Relaxed structures: P-3m1 Mg3Sb2(0001) on Pnma MoO3(100)

5 cells of Mg3Sb2(0001) on 6 of MoO3(100), with [1-100] along [001]; the film is strained by −1.2% and −3.0% in the plane and +1.4% along its normal. The learned potential PET-MAD placed the film on the substrate, for up to three pairs of terminations. DFT then relaxed up to 6 Å on each side of the interface, with the rest of the substrate held and the rest of the film rigid, and the same atoms of each slab alone.

The interface (60 Mg, 36 Mo, 108 O and 40 Sb atoms), relaxed in r2SCAN+rVV10:
244
Lattice="0 7.8029 0 -11.0606 -3.9015 0 0 0 64" pbc="T T F"
O -10.141 0.112 7.574
O -6.455 0.112 7.574
O -2.768 0.112 7.574
O -10.141 4.014 7.574
O -6.455 4.014 7.574
O -2.768 4.014 7.574
Mo -10.141 0.282 9.23
Mo -6.454 0.282 9.23
Mo -2.768 0.282 9.23
Mo -10.141 4.184 9.23
Mo -6.454 4.184 9.23
Mo -2.768 4.184 9.23
O -10.143 -1.886 9.446
O -6.456 -1.886 9.446
O -10.143 2.015 9.446
O -6.456 2.015 9.446
O -2.769 2.015 9.446
O -2.769 5.917 9.446
O -8.299 -0.015 9.771
O -4.612 -0.015 9.771
O -0.925 -0.015 9.771
O -8.299 3.886 9.771
O -4.612 3.886 9.771
O -0.925 3.886 9.771
O -10.143 0.001 11.608
O -6.456 0.001 11.608
O -2.77 0.001 11.608
O -10.143 3.903 11.608
O -6.456 3.903 11.608
O -2.77 3.903 11.608
O -8.3 -2.022 11.908
O -8.3 1.88 11.908
O -4.614 1.88 11.908
O -0.927 1.88 11.908
O -4.614 5.781 11.908
O -0.927 5.781 11.908
Mo -8.297 -0.292 12.135
Mo -4.61 -0.292 12.135
Mo -0.923 -0.292 12.135
Mo -8.297 3.609 12.135
Mo -4.61 3.609 12.135
Mo -0.923 3.609 12.135
O -8.296 -0.134 13.8
O -4.609 -0.134 13.8
O -0.922 -0.134 13.8
O -8.296 3.767 13.8
O -4.609 3.767 13.8
O -0.922 3.767 13.8
O -10.139 -2.085 14.395
O -6.452 -2.085 14.395
O -10.139 1.817 14.395
O -6.452 1.817 14.395
O -2.765 1.817 14.395
O -2.765 5.718 14.395
Mo -10.139 -2.25 16.061
Mo -6.452 -2.25 16.061
Mo -10.139 1.651 16.061
Mo -6.452 1.651 16.061
Mo -2.765 1.651 16.061
Mo -2.765 5.553 16.061
O -10.139 -0.082 16.284
O -6.452 -0.082 16.284
O -2.765 -0.082 16.284
O -10.139 3.819 16.284
O -6.452 3.819 16.284
O -2.765 3.819 16.284
O -8.296 -1.951 16.592
O -8.296 1.95 16.592
O -4.609 1.95 16.592
O -0.922 1.95 16.592
O -4.609 5.852 16.592
O -0.922 5.852 16.592
O -10.139 -1.95 18.412
O -6.452 -1.95 18.412
O -10.139 1.951 18.412
O -6.452 1.951 18.412
O -2.765 1.951 18.412
O -2.765 5.852 18.412
O -8.296 0.082 18.72
O -4.609 0.082 18.72
O -0.922 0.082 18.72
O -8.296 3.984 18.72
O -4.609 3.984 18.72
O -0.922 3.984 18.72
Mo -8.296 -1.651 18.942
Mo -8.296 2.25 18.942
Mo -4.609 2.25 18.942
Mo -0.922 2.25 18.942
Mo -4.609 6.152 18.942
Mo -0.922 6.152 18.942
O -8.296 -1.817 20.608
O -8.296 2.085 20.608
O -4.609 2.085 20.608
O -0.922 2.085 20.608
O -4.609 5.986 20.608
O -0.922 5.986 20.608
O -10.139 0.134 21.203
O -6.452 0.134 21.203
O -2.765 0.134 21.203
O -10.139 4.035 21.203
O -6.452 4.035 21.203
O -2.765 4.035 21.203
Mo -10.142 0.295 22.866
Mo -6.452 0.29 22.862
Mo -2.764 0.282 22.864
Mo -10.145 4.191 22.868
Mo -6.45 4.179 22.865
Mo -2.763 4.177 22.865
O -10.145 -1.866 23.078
O -6.454 -1.875 23.076
O -10.148 2.041 23.076
O -6.452 2.041 23.076
O -2.751 2.034 23.084
O -2.752 5.928 23.084
O -8.302 0.048 23.43
O -4.602 0.062 23.441
O -0.926 0.035 23.466
O -8.302 3.94 23.459
O -4.599 3.938 23.457
O -0.919 3.944 23.475
O -6.469 0.024 25.125
O -10.114 0.016 25.205
O -2.766 0.015 25.243
O -10.162 3.904 25.226
O -6.474 3.906 25.253
O -2.722 3.917 25.291
O -8.332 -1.972 25.529
O -4.6 5.847 25.541
O -8.32 1.933 25.64
O -4.61 1.949 25.621
O -0.892 1.933 25.611
O -0.896 5.837 25.609
Mo -8.261 -0.211 25.693
Mo -0.951 -0.207 25.73
Mo -4.64 0.128 25.714
Mo -8.303 3.707 25.714
Mo -0.894 3.694 25.727
Mo -4.605 4.045 25.735
O -7.931 -0.099 27.398
O -4.963 -0.091 27.406
O -8.338 3.948 27.433
O -0.703 3.886 27.448
O -1.121 -0.017 27.453
O -4.594 3.943 27.462
Mg -6.459 0.052 28.799
Mg -10.992 0.227 29.248
Mg -1.906 0.218 29.252
Mg -8.614 4.132 29.356
Mg -4.3 4.116 29.385
Sb -8.643 1.508 30.416
Sb -4.255 1.494 30.425
Sb -10.829 -2.297 30.544
Sb -6.454 -2.236 30.543
Sb -2.067 5.493 30.545
Mg -6.446 2.906 32.015
Mg -8.642 -0.92 32.099
Mg -4.24 -0.93 32.102
Mg -10.815 2.915 32.058
Mg -2.055 2.917 32.07
Sb -10.874 0.364 33.826
Sb -6.445 0.371 33.836
Sb -2.017 0.364 33.825
Sb -8.654 4.26 33.826
Sb -4.239 4.26 33.823
Mg -10.868 -2.216 34.846
Mg -6.444 -2.216 34.846
Mg -8.656 1.686 34.846
Mg -4.232 1.686 34.846
Mg -2.019 5.587 34.846
Mg -10.867 0.359 36.746
Mg -6.443 0.359 36.746
Mg -2.019 0.359 36.746
Mg -8.655 4.261 36.746
Mg -4.231 4.261 36.746
Sb -10.867 -2.221 37.79
Sb -6.443 -2.221 37.79
Sb -8.655 1.681 37.79
Sb -4.231 1.681 37.79
Sb -2.019 5.582 37.79
Mg -8.656 -0.928 39.446
Mg -4.231 -0.928 39.446
Mg -10.868 2.973 39.446
Mg -6.444 2.973 39.446
Mg -2.019 2.973 39.446
Sb -10.868 0.364 41.103
Sb -6.444 0.364 41.103
Sb -2.019 0.364 41.103
Sb -8.656 4.266 41.103
Sb -4.231 4.266 41.103
Mg -10.868 -2.216 42.147
Mg -6.444 -2.216 42.147
Mg -8.656 1.686 42.147
Mg -4.232 1.686 42.147
Mg -2.019 5.587 42.147
Mg -10.867 0.359 44.047
Mg -6.443 0.359 44.047
Mg -2.019 0.359 44.047
Mg -8.655 4.261 44.047
Mg -4.231 4.261 44.047
Sb -10.867 -2.221 45.09
Sb -6.443 -2.221 45.09
Sb -8.655 1.681 45.09
Sb -4.231 1.681 45.09
Sb -2.019 5.582 45.09
Mg -8.656 -0.928 46.746
Mg -4.231 -0.928 46.746
Mg -10.868 2.973 46.746
Mg -6.444 2.973 46.746
Mg -2.019 2.973 46.746
Sb -10.868 0.364 48.403
Sb -6.444 0.364 48.403
Sb -2.019 0.364 48.403
Sb -8.656 4.266 48.403
Sb -4.231 4.266 48.403
Mg -10.868 -2.216 49.447
Mg -6.444 -2.216 49.447
Mg -8.656 1.686 49.447
Mg -4.232 1.686 49.447
Mg -2.019 5.587 49.447
Mg -10.867 0.359 51.347
Mg -6.443 0.359 51.347
Mg -2.019 0.359 51.347
Mg -8.655 4.261 51.347
Mg -4.231 4.261 51.347
Sb -10.867 -2.221 52.391
Sb -6.443 -2.221 52.391
Sb -8.655 1.681 52.391
Sb -4.231 1.681 52.391
Sb -2.019 5.582 52.391
Mg -8.654 -0.936 53.997
Mg -4.23 -0.936 53.997
Mg -10.866 2.965 53.997
Mg -6.442 2.965 53.997
Mg -2.018 2.965 53.997
Sb -10.872 0.32 55.73
Sb -6.447 0.32 55.73
Sb -2.023 0.32 55.73
Sb -8.66 4.221 55.73
Sb -4.235 4.221 55.73
Mg -10.872 -2.259 56.549
Mg -6.448 -2.259 56.549
Mg -8.66 1.643 56.549
Mg -4.236 1.643 56.549
Mg -2.024 5.544 56.549

The strained slab of P-3m1 Mg3Sb2(0001) alone (60 Mg and 40 Sb atoms), relaxed in r2SCAN+rVV10:
100
Lattice="0 7.8029 0 -11.0606 -3.9015 0 0 0 40.32" pbc="T T F"
Mg -10.87 0.314 6.702
Mg -6.446 0.315 6.699
Mg -2.022 0.315 6.701
Mg -8.658 4.215 6.707
Mg -4.234 4.215 6.707
Sb -10.871 -2.265 7.492
Sb -6.446 -2.264 7.491
Sb -8.657 1.635 7.493
Sb -4.234 1.635 7.493
Sb -2.021 5.538 7.491
Mg -8.655 -1.019 9.229
Mg -4.232 -1.019 9.228
Mg -10.87 2.881 9.229
Mg -6.444 2.879 9.231
Mg -2.018 2.881 9.23
Sb -10.868 0.266 10.875
Sb -6.444 0.266 10.876
Sb -2.02 0.266 10.875
Sb -8.656 4.167 10.874
Sb -4.232 4.167 10.874
Mg -10.868 -2.316 11.913
Mg -8.656 1.586 11.913
Mg -4.232 1.586 11.913
Mg -6.444 5.487 11.913
Mg -2.02 5.487 11.913
Mg -10.868 0.259 13.813
Mg -6.444 0.259 13.813
Mg -2.019 0.259 13.813
Mg -8.656 4.161 13.813
Mg -4.231 4.161 13.813
Sb -10.868 -2.321 14.857
Sb -8.656 1.581 14.857
Sb -4.231 1.581 14.857
Sb -6.444 5.482 14.857
Sb -2.019 5.482 14.857
Mg -8.656 -1.028 16.513
Mg -4.232 -1.028 16.513
Mg -10.868 2.874 16.513
Mg -6.444 2.874 16.513
Mg -2.02 2.874 16.513
Sb -10.868 0.265 18.169
Sb -6.444 0.265 18.169
Sb -2.02 0.265 18.169
Sb -8.656 4.166 18.169
Sb -4.232 4.166 18.169
Mg -10.868 -2.316 19.213
Mg -8.656 1.586 19.213
Mg -4.232 1.586 19.213
Mg -6.444 5.487 19.213
Mg -2.02 5.487 19.213
Mg -10.868 0.259 21.113
Mg -6.444 0.259 21.113
Mg -2.019 0.259 21.113
Mg -8.656 4.161 21.113
Mg -4.231 4.161 21.113
Sb -10.868 -2.321 22.157
Sb -8.656 1.581 22.157
Sb -4.231 1.581 22.157
Sb -6.444 5.482 22.157
Sb -2.019 5.482 22.157
Mg -8.656 -1.028 23.813
Mg -4.232 -1.028 23.813
Mg -10.868 2.874 23.813
Mg -6.444 2.874 23.813
Mg -2.02 2.874 23.813
Sb -10.868 0.265 25.47
Sb -6.444 0.265 25.47
Sb -2.02 0.265 25.47
Sb -8.656 4.166 25.47
Sb -4.232 4.166 25.47
Mg -10.868 -2.316 26.514
Mg -8.656 1.586 26.514
Mg -4.232 1.586 26.514
Mg -6.444 5.487 26.514
Mg -2.02 5.487 26.514
Mg -10.868 0.259 28.414
Mg -6.444 0.259 28.414
Mg -2.019 0.259 28.414
Mg -8.656 4.161 28.414
Mg -4.231 4.161 28.414
Sb -10.867 -2.321 29.458
Sb -8.655 1.581 29.458
Sb -4.231 1.581 29.458
Sb -6.443 5.482 29.458
Sb -2.019 5.482 29.458
Mg -8.654 -1.036 31.064
Mg -4.23 -1.036 31.064
Mg -10.866 2.866 31.064
Mg -6.442 2.866 31.064
Mg -2.018 2.866 31.064
Sb -10.872 0.22 32.797
Sb -6.448 0.22 32.797
Sb -2.024 0.22 32.797
Sb -8.66 4.122 32.797
Sb -4.236 4.122 32.797
Mg -10.873 -2.358 33.616
Mg -8.66 1.543 33.616
Mg -4.236 1.543 33.616
Mg -6.448 5.445 33.616
Mg -2.024 5.445 33.616
